Relaxed crystal structures

TaNbOs (Cmmm), relaxed in r2SCAN:
{"group": "Cmmm", "cell": {"a": 13.787, "b": 4.502, "c": 3.185}, "sites": [["Nb", "2a", 0, 0, 0], ["Nb", "2c", 0.5, 0, 0.5], ["Ta", "4h", 0.1677, 0, 0.5], ["Os", "4g", 0.3298, 0, 0]]}

TaNbOs (Cmmm), relaxed in r2SCAN:
{"group": "Cmmm", "cell": {"a": 13.608, "b": 4.571, "c": 3.186}, "sites": [["Ta", "2a", 0, 0, 0], ["Ta", "2c", 0.5, 0, 0.5], ["Nb", "4h", 0.1677, 0, 0.5], ["Os", "4g", 0.3324, 0, 0]]}

TaNbOs (Amm2), relaxed in r2SCAN:
{"group": "Amm2", "cell": {"a": 5.128, "b": 5.139, "c": 19.084}, "sites": [["Ta", "4c", 0.2501, 0, 0.134], ["Ta", "4c", 0.2504, 0, 0.8636], ["Ta", "2a", 0, 0, 0.712], ["Nb", "2a", 0, 0, 0.2859], ["Nb", "2a", 0, 0, 0.5678], ["Nb", "2a", 0, 0, 0.4294], ["Nb", "4e", 0.5, 0.2479, -0.0012], ["Os", "2a", 0, 0, -0.0013], ["Os", "2b", 0.5, 0, 0.6279], ["Os", "2b", 0.5, 0, 0.3696], ["Os", "4e", 0.5, 0.2501, 0.2487]]}

TaNbOs (Cmmm), relaxed in r2SCAN:
{"group": "Cmmm", "cell": {"a": 41.148, "b": 4.517, "c": 3.193}, "sites": [["Nb", "2a", 0, 0, 0], ["Nb", "2c", 0.5, 0, 0.5], ["Nb", "4g", 0.113, 0, 0], ["Nb", "4h", 0.3881, 0, 0.5], ["Ta", "4h", 0.0563, 0, 0.5], ["Ta", "4h", 0.168, 0, 0.5], ["Ta", "4h", 0.2776, 0, 0.5], ["Os", "4g", 0.4435, 0, 0], ["Os", "4g", 0.3302, 0, 0], ["Os", "4g", 0.2236, 0, 0]]}

Ta2Nb6Os7B2 (Cmmm), relaxed in r2SCAN:
{"group": "Cmmm", "cell": {"a": 3.061, "b": 48.181, "c": 3.416}, "sites": [["Os", "2a", 0, 0, 0], ["Os", "4i", 0, 0.0639, 0], ["Os", "4i", 0, 0.127, 0], ["Os", "4i", 0, 0.1897, 0], ["B", "4i", 0, 0.2397, 0], ["Nb", "4j", 0, 0.4684, 0.5], ["Ta", "4j", 0, 0.4046, 0.5], ["Nb", "4j", 0, 0.3406, 0.5], ["Nb", "4j", 0, 0.2758, 0.5]]}

TiTaNb3Os3 (Pmma), relaxed in r2SCAN:
{"group": "Pmma", "cell": {"a": 4.476, "b": 3.161, "c": 18.133}, "sites": [["Os", "2e", 0.25, 0, 0.0589], ["Ti", "2f", 0.25, 0.5, 0.9406], ["Os", "2e", 0.25, 0, 0.8209], ["Ta", "2f", 0.25, 0.5, 0.1806], ["Nb", "2e", 0.25, 0, 0.3095], ["Nb", "2f", 0.25, 0.5, 0.6915], ["Os", "2e", 0.25, 0, 0.5614], ["Nb", "2f", 0.25, 0.5, 0.4368]]}

Ta5Nb7Re4Os4 (Pmmm), relaxed in r2SCAN:
{"group": "Pmmm", "cell": {"a": 22.685, "b": 4.523, "c": 3.19}, "sites": [["Os", "1a", 0, 0, 0], ["Ta", "1g", 0, 0.5, 0.5], ["Re", "2k", 0.098, 0.5, 0], ["Ta", "2j", 0.0998, 0, 0.5], ["Re", "2i", 0.1973, 0, 0], ["Ta", "2l", 0.1975, 0.5, 0.5], ["Os", "2k", 0.2955, 0.5, 0], ["Nb", "2j", 0.2967, 0, 0.5], ["Nb", "2i", 0.398, 0, 0], ["Nb", "2l", 0.3987, 0.5, 0.5], ["Os", "1f", 0.5, 0.5, 0], ["Nb", "1d", 0.5, 0, 0.5]]}

Ta5Nb6Re3Os4 (Cmmm), relaxed in r2SCAN:
{"group": "Cmmm", "cell": {"a": 40.956, "b": 4.533, "c": 3.184}, "sites": [["Re", "2a", 0, 0, 0], ["Ta", "2c", 0.5, 0, 0.5], ["Ta", "4h", 0.0547, 0, 0.5], ["Os", "4g", 0.4455, 0, 0], ["Re", "4g", 0.1087, 0, 0], ["Ta", "4h", 0.3901, 0, 0.5], ["Nb", "4h", 0.1641, 0, 0.5], ["Os", "4g", 0.3369, 0, 0], ["Nb", "4g", 0.2204, 0, 0], ["Nb", "4h", 0.2793, 0, 0.5]]}
